Relaxed structures from a DFT study of Ti on P's site in free-standing monolayer phosphorene

They can include metastable forms and reference structures, such as a clean host or a free molecule. Learned potentials proposed many of the starting structures, and made any amorphous part.

A slab (P143Ti, net moment 1 μB), relaxed in HSE06:
144
Lattice="19.7035 0 0 0 27.4992 0 0 0 18" pbc="T T F"
P 0.003 27.085 7.483
P 1.655 25.642 7.838
P 18.055 25.642 7.837
P 4.964 25.582 7.919
P 14.745 25.582 7.917
P 9.854 27.049 7.926
P 3.342 27.082 7.895
P 6.605 27.059 7.903
P 13.104 27.059 7.903
P 16.368 27.082 7.895
P 8.212 2.775 8.026
P 11.498 2.775 8.025
P 8.226 25.57 7.962
P 11.482 25.57 7.961
P 4.928 2.735 8.09
P 14.782 2.735 8.088
P 6.552 4.224 8.143
P 9.855 4.245 8.115
P 13.157 4.225 8.142
P 0.003 22.467 8.123
P 9.854 22.453 8.129
P 1.644 2.624 8.229
P 18.065 2.624 8.229
P 16.468 4.15 8.227
P 3.242 4.15 8.227
P 1.663 21.03 8.242
P 8.202 20.993 8.22
P 11.507 20.993 8.219
P 18.047 21.03 8.241
P 3.262 22.54 8.195
P 6.571 22.48 8.153
P 13.138 22.48 8.151
P 16.448 22.54 8.194
P 0.003 4.08 8.256
P 4.92 7.292 8.336
P 8.209 7.316 8.307
P 11.5 7.316 8.306
P 14.789 7.292 8.334
P 4.894 21.06 8.265
P 14.816 21.061 8.262
P 1.64 7.262 8.371
P 18.069 7.262 8.37
P 0.003 8.731 8.408
P 3.268 8.744 8.398
P 16.441 8.744 8.396
P 6.555 8.77 8.373
P 9.855 8.782 8.361
P 13.154 8.77 8.371
P 1.643 11.865 8.445
P 4.925 11.87 8.438
P 8.211 11.876 8.429
P 11.498 11.876 8.428
P 14.784 11.87 8.435
P 18.066 11.865 8.444
P 0.003 13.333 8.449
P 3.282 13.336 8.447
P 6.565 13.34 8.439
P 9.854 13.344 8.433
P 13.143 13.34 8.437
P 16.428 13.336 8.444
P 1.645 16.452 8.409
P 4.924 16.45 8.406
P 8.207 16.457 8.398
P 11.501 16.457 8.397
P 14.785 16.45 8.403
P 18.065 16.452 8.408
P 0.003 17.918 8.373
P 3.285 17.919 8.375
P 6.561 17.922 8.364
P 9.854 17.92 8.361
P 13.148 17.922 8.362
P 16.425 17.92 8.373
Ti 0.003 27.177 9.852
P 3.363 0.291 10.012
P 6.621 0.35 9.993
P 13.089 0.35 9.993
P 16.346 0.291 10.011
P 9.855 0.376 10.002
P 8.226 1.834 10.049
P 11.484 1.834 10.048
P 1.55 24.979 9.984
P 18.159 24.978 9.983
P 4.973 1.776 10.097
P 14.736 1.777 10.096
P 0.003 23.428 10.134
P 4.971 24.936 10.056
P 8.225 24.86 10.085
P 11.484 24.859 10.084
P 14.738 24.935 10.054
P 1.623 1.545 10.18
P 18.086 1.544 10.18
P 9.855 4.926 10.244
P 6.565 23.415 10.174
P 9.855 23.382 10.158
P 13.144 23.414 10.172
P 3.265 23.556 10.208
P 16.444 23.555 10.206
P 0.003 4.859 10.35
P 3.297 4.887 10.329
P 6.579 4.917 10.267
P 13.131 4.917 10.266
P 16.412 4.887 10.329
P 8.214 6.392 10.34
P 11.496 6.392 10.339
P 8.212 20.288 10.339
P 11.498 20.288 10.338
P 1.64 6.341 10.411
P 18.069 6.341 10.41
P 4.929 6.373 10.372
P 14.78 6.374 10.37
P 0.003 18.823 10.416
P 3.284 18.823 10.421
P 6.564 18.825 10.41
P 9.855 18.816 10.407
P 13.146 18.825 10.408
P 16.425 18.823 10.419
P 1.642 20.293 10.353
P 4.921 20.298 10.368
P 14.788 20.298 10.366
P 18.066 20.293 10.352
P 0.002 9.537 10.493
P 3.286 9.54 10.487
P 6.571 9.545 10.469
P 9.855 9.547 10.459
P 13.139 9.545 10.467
P 16.423 9.54 10.485
P 1.643 11.01 10.511
P 4.927 11.014 10.502
P 8.212 11.018 10.492
P 11.497 11.018 10.491
P 14.783 11.014 10.5
P 18.066 11.01 10.51
P 0.002 14.181 10.517
P 3.286 14.182 10.515
P 6.571 14.184 10.509
P 9.855 14.19 10.502
P 13.138 14.184 10.507
P 16.423 14.182 10.513
P 1.643 15.653 10.497
P 4.928 15.654 10.494
P 8.211 15.659 10.486
P 11.499 15.659 10.485
P 14.781 15.654 10.492
P 18.065 15.653 10.496

A slab (P143Ti, charge -1), relaxed in HSE06:
144
Lattice="19.7035 0 0 0 27.4992 0 0 0 18" pbc="T T F"
P 0 27.146 7.444
P 4.961 25.579 7.935
P 14.743 25.58 7.935
P 1.612 25.696 7.892
P 18.092 25.696 7.892
P 9.852 27.044 7.928
P 3.35 27.085 7.934
P 6.604 27.053 7.91
P 13.1 27.053 7.91
P 16.354 27.085 7.935
P 8.209 2.791 8.038
P 11.496 2.791 8.038
P 8.226 25.567 7.969
P 11.479 25.567 7.969
P 4.928 2.735 8.118
P 14.776 2.735 8.118
P 9.852 4.259 8.139
P 9.852 22.436 8.149
P 6.544 4.235 8.171
P 13.16 4.235 8.171
P 0 22.471 8.181
P 6.565 22.471 8.182
P 13.139 22.471 8.182
P 3.256 22.558 8.248
P 16.448 22.558 8.248
P 1.646 2.581 8.298
P 18.058 2.581 8.3
P 0 4.032 8.316
P 3.228 4.129 8.275
P 16.476 4.128 8.275
P 8.206 7.318 8.339
P 11.498 7.318 8.34
P 1.667 21.036 8.277
P 8.194 20.983 8.252
P 11.51 20.983 8.252
P 18.037 21.036 8.278
P 4.88 21.061 8.3
P 14.824 21.061 8.3
P 1.636 7.248 8.411
P 18.068 7.248 8.411
P 4.915 7.286 8.372
P 14.789 7.286 8.372
P 0 8.718 8.449
P 3.261 8.735 8.436
P 16.443 8.735 8.436
P 6.549 8.767 8.409
P 9.852 8.784 8.397
P 13.156 8.767 8.409
P 4.919 16.449 8.446
P 14.785 16.449 8.447
P 8.203 16.451 8.439
P 11.501 16.451 8.439
P 0 17.933 8.422
P 3.285 17.925 8.416
P 6.558 17.919 8.402
P 9.852 17.912 8.399
P 13.146 17.919 8.402
P 16.419 17.925 8.416
P 1.639 11.864 8.483
P 4.92 11.869 8.475
P 8.207 11.875 8.467
P 11.497 11.875 8.467
P 14.784 11.869 8.475
P 18.065 11.864 8.483
P 0 13.334 8.488
P 3.278 13.335 8.484
P 6.562 13.339 8.477
P 9.852 13.341 8.472
P 13.142 13.339 8.478
P 16.426 13.335 8.484
P 1.64 16.463 8.454
P 18.064 16.463 8.454
Ti -0.001 27.117 9.806
P 6.628 0.347 9.998
P 13.076 0.346 9.998
P 9.852 0.378 9.999
P 1.379 25.049 10.018
P 18.324 25.049 10.018
P 3.38 0.265 10.053
P 16.324 0.265 10.054
P 4.983 1.766 10.116
P 8.226 1.832 10.051
P 11.478 1.832 10.051
P 14.721 1.766 10.117
P 4.96 24.934 10.065
P 8.222 24.854 10.09
P 11.482 24.854 10.09
P 14.744 24.934 10.065
P 1.622 1.479 10.233
P 18.081 1.479 10.235
P 0 23.341 10.221
P 6.557 23.422 10.193
P 9.852 23.381 10.168
P 13.147 23.422 10.194
P 3.221 23.619 10.23
P 16.483 23.619 10.23
P 6.578 4.916 10.298
P 9.852 4.928 10.272
P 13.126 4.916 10.298
P 0 4.84 10.4
P 3.297 4.876 10.373
P 16.407 4.876 10.373
P 1.636 6.325 10.45
P 4.925 6.367 10.408
P 8.211 6.393 10.37
P 11.493 6.393 10.37
P 14.779 6.367 10.408
P 6.556 18.827 10.443
P 9.852 18.814 10.441
P 13.148 18.827 10.444
P 1.644 20.314 10.392
P 4.919 20.307 10.403
P 8.208 20.284 10.371
P 11.495 20.284 10.371
P 14.785 20.307 10.403
P 18.06 20.314 10.392
P 18.068 6.325 10.45
P 0 9.532 10.532
P 3.281 9.535 10.523
P 6.566 9.542 10.504
P 9.852 9.546 10.496
P 13.138 9.542 10.505
P 16.423 9.535 10.524
P 1.639 11.005 10.547
P 4.921 11.009 10.538
P 8.208 11.015 10.529
P 11.496 11.015 10.529
P 14.783 11.009 10.538
P 18.065 11.005 10.548
P 6.567 14.181 10.547
P 9.852 14.184 10.541
P 13.137 14.181 10.547
P 1.641 15.656 10.539
P 4.925 15.653 10.534
P 8.208 15.654 10.526
P 11.496 15.654 10.527
P 14.779 15.653 10.534
P 18.063 15.656 10.539
P 0 18.846 10.462
P 3.279 18.835 10.458
P 16.425 18.835 10.458
P 0 14.184 10.556
P 3.281 14.183 10.553
P 16.423 14.183 10.553

A slab (P143Ti, charge +1), relaxed in rev-vdW-DF2:
144
Lattice="19.8523 0 0 0 27.2467 0 0 0 18" pbc="T T F"
P 0.014 26.883 7.505
P 1.65 25.381 7.799
P 3.358 26.841 7.768
P 1.665 2.741 7.93
P 5.004 25.331 7.879
P 18.206 25.405 7.865
P 6.648 26.848 7.902
P 16.493 26.852 7.893
P 8.291 25.34 7.989
P 11.569 25.337 8.021
P 14.854 25.322 7.956
P 9.932 26.845 7.992
P 13.213 26.842 7.974
P 14.9 2.626 8.122
P 4.94 2.667 8.067
P 8.277 2.678 8.061
P 11.588 2.676 8.078
P 6.606 4.148 8.142
P 19.799 4.138 8.092
P 3.329 4.218 8.079
P 9.935 4.177 8.136
P 6.612 22.31 8.147
P 9.922 22.295 8.147
P 19.837 22.271 8.085
P 18.236 2.556 8.164
P 13.266 4.147 8.159
P 16.593 4.069 8.201
P 1.662 20.811 8.191
P 8.26 20.805 8.217
P 11.587 20.808 8.222
P 18.16 20.817 8.2
P 4.931 20.851 8.233
P 3.279 22.341 8.154
P 13.228 22.324 8.173
P 16.571 22.377 8.2
P 1.649 7.195 8.279
P 4.967 7.207 8.267
P 8.27 7.195 8.27
P 11.591 7.185 8.28
P 14.903 7.177 8.292
P 18.195 7.179 8.299
P 3.303 8.688 8.306
P 6.622 8.697 8.305
P 9.935 8.679 8.307
P 13.25 8.672 8.322
P 16.549 8.675 8.331
P 19.842 8.678 8.314
P 1.65 16.285 8.338
P 4.96 16.289 8.342
P 8.269 16.305 8.342
P 11.584 16.31 8.349
P 18.189 16.287 8.346
P 3.305 17.777 8.322
P 6.606 17.791 8.323
P 9.924 17.798 8.33
P 13.244 17.799 8.332
P 16.537 17.782 8.333
P 19.846 17.775 8.321
P 14.919 20.88 8.259
P 1.652 11.741 8.36
P 4.964 11.742 8.357
P 8.276 11.744 8.358
P 11.582 11.741 8.362
P 14.888 11.739 8.369
P 18.194 11.739 8.367
P 3.307 13.233 8.364
P 6.619 13.235 8.365
P 9.93 13.237 8.365
P 13.236 13.234 8.374
P 16.541 13.232 8.375
P 19.848 13.231 8.369
P 14.885 16.292 8.354
Ti 0.327 26.963 9.848
P 3.232 0.297 9.9
P 1.621 1.776 9.941
P 6.613 0.321 10.05
P 1.564 24.697 9.994
P 16.536 0.224 10.058
P 9.917 0.347 10.129
P 13.218 0.315 10.123
P 18.368 1.432 10.15
P 4.977 24.743 10.065
P 14.859 24.727 10.139
P 18.31 24.81 10.057
P 4.928 1.767 10.157
P 8.253 1.828 10.154
P 11.58 1.828 10.173
P 14.911 1.76 10.202
P 3.307 4.838 10.25
P 6.591 23.204 10.225
P 9.912 23.16 10.236
P 19.83 23.179 10.153
P 3.302 23.292 10.232
P 8.27 24.667 10.155
P 11.565 24.658 10.185
P 0.012 4.798 10.259
P 6.611 4.846 10.299
P 9.925 4.844 10.299
P 13.243 4.831 10.317
P 16.56 4.804 10.338
P 1.645 20.118 10.348
P 13.241 23.186 10.259
P 16.586 23.33 10.279
P 1.645 6.313 10.364
P 4.956 6.338 10.356
P 8.269 6.338 10.364
P 11.589 6.331 10.375
P 14.91 6.312 10.386
P 18.215 6.297 10.39
P 0.001 9.432 10.45
P 3.309 9.433 10.444
P 6.621 9.436 10.445
P 9.927 9.427 10.446
P 3.297 18.624 10.425
P 6.603 18.63 10.426
P 9.921 18.63 10.435
P 13.242 18.641 10.436
P 16.544 18.628 10.436
P 19.848 18.623 10.419
P 4.946 20.124 10.382
P 8.26 20.124 10.375
P 11.579 20.129 10.379
P 14.901 20.136 10.402
P 18.199 20.119 10.356
P 13.238 9.428 10.458
P 16.545 9.432 10.465
P 1.654 10.929 10.473
P 4.964 10.929 10.469
P 8.278 10.929 10.471
P 11.581 10.923 10.474
P 14.889 10.927 10.484
P 18.2 10.927 10.481
P -0.002 14.025 10.489
P 3.307 14.027 10.484
P 6.619 14.03 10.485
P 9.925 14.039 10.484
P 13.229 14.031 10.495
P 16.541 14.028 10.495
P 1.652 15.521 10.47
P 4.962 15.522 10.472
P 8.268 15.532 10.472
P 11.581 15.535 10.478
P 14.886 15.524 10.484
P 18.197 15.522 10.478

A slab (P143Ti, net moment 1 μB), relaxed in rev-vdW-DF2:
144
Lattice="19.8523 0 0 0 27.2467 0 0 0 18" pbc="T T F"
P 0 26.896 7.472
P 4.998 25.324 7.925
P 14.854 25.324 7.923
P 1.642 25.418 7.868
P 18.21 25.418 7.867
P 6.651 26.828 7.907
P 9.926 26.818 7.931
P 13.201 26.828 7.905
P 3.37 26.855 7.899
P 16.482 26.855 7.897
P 8.273 2.725 8.007
P 11.579 2.725 8.006
P 8.286 25.316 7.97
P 11.566 25.316 7.969
P 4.965 2.683 8.065
P 14.888 2.682 8.063
P 6.6 4.199 8.113
P 9.926 4.222 8.09
P 13.253 4.199 8.112
P 0 22.286 8.119
P 6.617 22.293 8.145
P 9.926 22.264 8.119
P 13.235 22.293 8.143
P 1.656 2.575 8.174
P 18.197 2.575 8.172
P 0 4.054 8.195
P 3.268 4.127 8.181
P 16.585 4.127 8.179
P 1.673 20.822 8.218
P 8.26 20.78 8.208
P 11.592 20.78 8.207
P 18.179 20.822 8.217
P 4.924 20.852 8.249
P 14.928 20.853 8.247
P 3.281 22.36 8.186
P 16.571 22.36 8.184
P 1.649 7.174 8.326
P 4.952 7.202 8.294
P 8.267 7.227 8.267
P 11.585 7.227 8.266
P 14.9 7.203 8.291
P 18.204 7.174 8.325
P 6.6 8.705 8.333
P 9.926 8.717 8.32
P 13.252 8.706 8.331
P 0 17.776 8.347
P 3.308 17.774 8.347
P 6.605 17.78 8.339
P 9.926 17.778 8.337
P 13.247 17.78 8.337
P 16.544 17.774 8.345
P 0 8.667 8.363
P 3.289 8.679 8.356
P 16.563 8.68 8.354
P 1.653 11.738 8.402
P 4.958 11.742 8.396
P 8.27 11.747 8.388
P 11.582 11.747 8.387
P 14.894 11.742 8.393
P 18.2 11.738 8.401
P 0 13.23 8.41
P 3.304 13.232 8.408
P 6.612 13.236 8.402
P 9.926 13.239 8.394
P 13.24 13.236 8.4
P 16.549 13.232 8.406
P 1.653 16.284 8.375
P 4.959 16.28 8.374
P 8.265 16.291 8.367
P 11.586 16.291 8.366
P 14.894 16.28 8.371
P 18.199 16.285 8.374
Ti 0 26.917 9.841
P 6.663 0.338 10.04
P 13.19 0.338 10.039
P 18.334 24.781 10.05
P 3.378 0.271 10.056
P 16.474 0.27 10.054
P 9.926 0.362 10.051
P 5.003 1.789 10.134
P 8.284 1.844 10.088
P 11.569 1.844 10.086
P 14.85 1.789 10.132
P 8.284 24.643 10.136
P 11.569 24.643 10.135
P 5.002 24.722 10.104
P 14.85 24.722 10.102
P 1.518 24.781 10.051
P 1.611 1.534 10.177
P 18.24 1.534 10.175
P 9.926 23.142 10.201
P 0 23.164 10.196
P 6.609 23.176 10.22
P 13.243 23.176 10.219
P 0 4.779 10.339
P 3.315 4.814 10.329
P 16.537 4.814 10.327
P 6.624 4.851 10.281
P 9.927 4.863 10.261
P 13.229 4.851 10.279
P 3.278 23.33 10.253
P 16.574 23.33 10.252
P 1.645 6.289 10.413
P 4.958 6.327 10.38
P 14.895 6.328 10.377
P 18.207 6.29 10.412
P 8.271 6.353 10.351
P 11.582 6.353 10.35
P 0 18.634 10.442
P 3.303 18.63 10.445
P 6.606 18.632 10.437
P 9.926 18.621 10.436
P 13.246 18.632 10.435
P 16.549 18.63 10.443
P 1.653 20.128 10.374
P 4.951 20.131 10.397
P 8.269 20.118 10.37
P 11.583 20.118 10.369
P 14.901 20.131 10.395
P 18.199 20.128 10.373
P 0 9.427 10.496
P 3.306 9.429 10.492
P 6.616 9.434 10.475
P 9.927 9.436 10.465
P 13.236 9.434 10.473
P 16.545 9.429 10.49
P 1.652 10.924 10.516
P 4.96 10.927 10.508
P 8.271 10.931 10.499
P 11.581 10.932 10.498
P 14.893 10.928 10.506
P 18.2 10.925 10.515
P 0 14.029 10.528
P 3.307 14.03 10.527
P 6.618 14.031 10.522
P 9.927 14.038 10.513
P 13.235 14.031 10.52
P 16.545 14.03 10.524
P 1.653 15.526 10.509
P 4.962 15.525 10.508
P 8.269 15.531 10.501
P 11.584 15.532 10.499
P 14.89 15.526 10.505
P 18.199 15.526 10.508

A slab (P143Ti, charge -1), relaxed in rev-vdW-DF2:
144
Lattice="19.8523 0 0 0 27.2467 0 0 0 18" pbc="T T F"
P 0 26.914 7.442
P 4.995 25.326 7.942
P 14.857 25.325 7.941
P 1.621 25.443 7.916
P 18.232 25.443 7.915
P 6.65 26.823 7.909
P 9.926 26.817 7.924
P 13.202 26.822 7.907
P 3.375 26.859 7.94
P 16.476 26.858 7.938
P 8.273 2.743 8.011
P 11.579 2.743 8.011
P 8.288 25.316 7.966
P 11.564 25.316 7.966
P 4.967 2.689 8.084
P 14.886 2.689 8.084
P 6.596 4.212 8.132
P 9.926 4.239 8.104
P 13.257 4.212 8.132
P 9.926 22.245 8.121
P 1.659 2.55 8.235
P 18.193 2.551 8.233
P 3.261 4.12 8.218
P 16.591 4.121 8.217
P 8.255 20.768 8.223
P 11.597 20.768 8.223
P 0 22.302 8.176
P 6.614 22.28 8.156
P 13.238 22.28 8.157
P 3.287 22.37 8.227
P 16.565 22.37 8.227
P 0 4.024 8.252
P 4.949 7.202 8.317
P 8.266 7.236 8.284
P 11.586 7.236 8.285
P 14.903 7.202 8.317
P 9.926 8.725 8.342
P 1.675 20.835 8.253
P 4.919 20.841 8.27
P 14.933 20.841 8.27
P 18.177 20.835 8.254
P 1.646 7.166 8.355
P 18.206 7.166 8.355
P 0 8.661 8.395
P 3.284 8.676 8.383
P 6.595 8.709 8.355
P 13.257 8.709 8.355
P 16.568 8.676 8.383
P 1.65 11.74 8.43
P 4.954 11.744 8.42
P 8.268 11.748 8.411
P 11.585 11.748 8.411
P 14.898 11.744 8.42
P 18.202 11.74 8.43
P 0 13.234 8.439
P 3.3 13.235 8.433
P 6.609 13.237 8.424
P 9.926 13.239 8.417
P 13.243 13.237 8.424
P 16.552 13.235 8.433
P 1.649 16.299 8.412
P 4.955 16.277 8.401
P 8.264 16.282 8.39
P 11.588 16.282 8.391
P 14.897 16.277 8.401
P 18.203 16.299 8.413
P 0 17.795 8.387
P 3.311 17.78 8.374
P 6.604 17.774 8.358
P 9.926 17.766 8.354
P 13.248 17.774 8.358
P 16.542 17.78 8.374
Ti -0.002 26.913 9.816
P 6.674 0.339 10.039
P 13.179 0.338 10.038
P 9.926 0.365 10.041
P 3.394 0.261 10.096
P 16.459 0.26 10.094
P 5.018 1.784 10.145
P 8.289 1.844 10.083
P 11.565 1.844 10.083
P 14.835 1.782 10.144
P 8.286 24.635 10.128
P 11.566 24.635 10.128
P 4.999 24.712 10.113
P 14.854 24.713 10.113
P 1.387 24.838 10.081
P 18.465 24.837 10.08
P 1.627 1.511 10.236
P 18.224 1.512 10.234
P 9.926 23.138 10.195
P 6.609 23.179 10.223
P 13.243 23.179 10.224
P 6.627 4.857 10.3
P 9.926 4.871 10.277
P 13.225 4.857 10.3
P 0 23.099 10.275
P 3.258 23.364 10.271
P 16.594 23.365 10.271
P 0 4.772 10.388
P 3.32 4.811 10.363
P 16.533 4.811 10.363
P 1.646 6.284 10.444
P 4.959 6.33 10.404
P 14.894 6.33 10.404
P 18.206 6.284 10.444
P 8.272 6.36 10.368
P 11.581 6.36 10.368
P 9.926 18.615 10.449
P 4.955 20.138 10.419
P 8.269 20.11 10.386
P 11.583 20.11 10.386
P 14.898 20.138 10.419
P 1.656 20.152 10.411
P 18.197 20.152 10.411
P 0 9.426 10.528
P 3.305 9.429 10.519
P 6.615 9.436 10.498
P 9.926 9.439 10.488
P 13.238 9.436 10.498
P 16.547 9.429 10.519
P 1.651 10.924 10.544
P 4.957 10.928 10.532
P 8.27 10.934 10.521
P 11.583 10.934 10.521
P 14.895 10.928 10.533
P 18.201 10.924 10.544
P 6.616 14.029 10.544
P 9.926 14.032 10.536
P 13.237 14.029 10.545
P 1.652 15.532 10.544
P 4.961 15.526 10.535
P 8.27 15.527 10.524
P 11.583 15.527 10.525
P 14.891 15.526 10.536
P 18.2 15.532 10.544
P 3.3 18.643 10.468
P 6.603 18.63 10.453
P 13.249 18.63 10.453
P 16.552 18.643 10.468
P 0 18.658 10.481
P 0 14.035 10.558
P 3.304 14.034 10.553
P 16.548 14.034 10.553
